Computed properties of Ca2PH (P3m1)

Ca2PH was derived from Sr2PH (P3m1; itself a randomly generated crystal) by replacing Sr by Ca.

We optimised the atoms and lattice with plane-wave PBEsol in GPAW, keeping the symmetry. We then ran rSCAN (Quantum ESPRESSO) on the result. For comparison we relaxed it with the machine-learned potential PET-OMat-S and PBE (VASP).

Computing times, on virtual CPUs of a shared server
Method | k-points | One run
PBEsol (GPAW) | 10×10×6 | 3.1 min on 2 CPUs
PBE (VASP) | 10×10×6 | not given
rSCAN (Quantum ESPRESSO) | 10×10×6 | not given
PET-OMat-S | n/a | under 1 s on 1 CPU
One run is the wall time to compute the 4-atom cell from scratch, at fixed geometry with those k-points, plus any analysis of its bands, orbitals and charges, which differs between methods.

A machine-learned potential finds that this structure, once disturbed, distorts and gains at least 7 meV per atom. The formation energy's elemental references include orthorhombic P. In PBEsol, the conduction edge lies off the points of symmetry and was only roughly located, which at times puts the electron mass 10% or more off.

The crystal is trigonal (P3m1). Its primitive cell in extended XYZ format, in Å:
4
Lattice="4.1692 0 0 -2.0846 3.6106 0 0 0 6.3504" pbc="T T T"
H 0 0 0.148
P 0 2.407 2.875
Ca 2.085 1.204 1.349
Ca 0 0 4.192

Band gap (eV): PBEsol gives 1.47, rSCAN gives 1.75, PBE gives 1.61
Formation energy (eV/atom): PBEsol gives −0.824, PET-OMat-S gives −0.831, PBE gives −0.827
Volume per atom (Å³): PBEsol gives 23.90, PET-OMat-S gives 24.69, PBE gives 24.74
Bulk modulus (GPa): PET-OMat-S gives 27
Harmonic-mean electron mass (m_e): PBEsol gives 1.140, rSCAN gives 1.136, PBE gives 1.168
Highest TO phonon at Γ (cm⁻¹): PET-OMat-S gives 872

In PBEsol the gap is indirect; the valence edge is mainly P p and Ca d; the conduction edge is mainly Ca d.

At 0 K, local-orbital vdW-DF-cx in the program SIESTA finds no imaginary vibration at the zone centre, though PET-OMat-S finds a vibration that is very soft or unstable.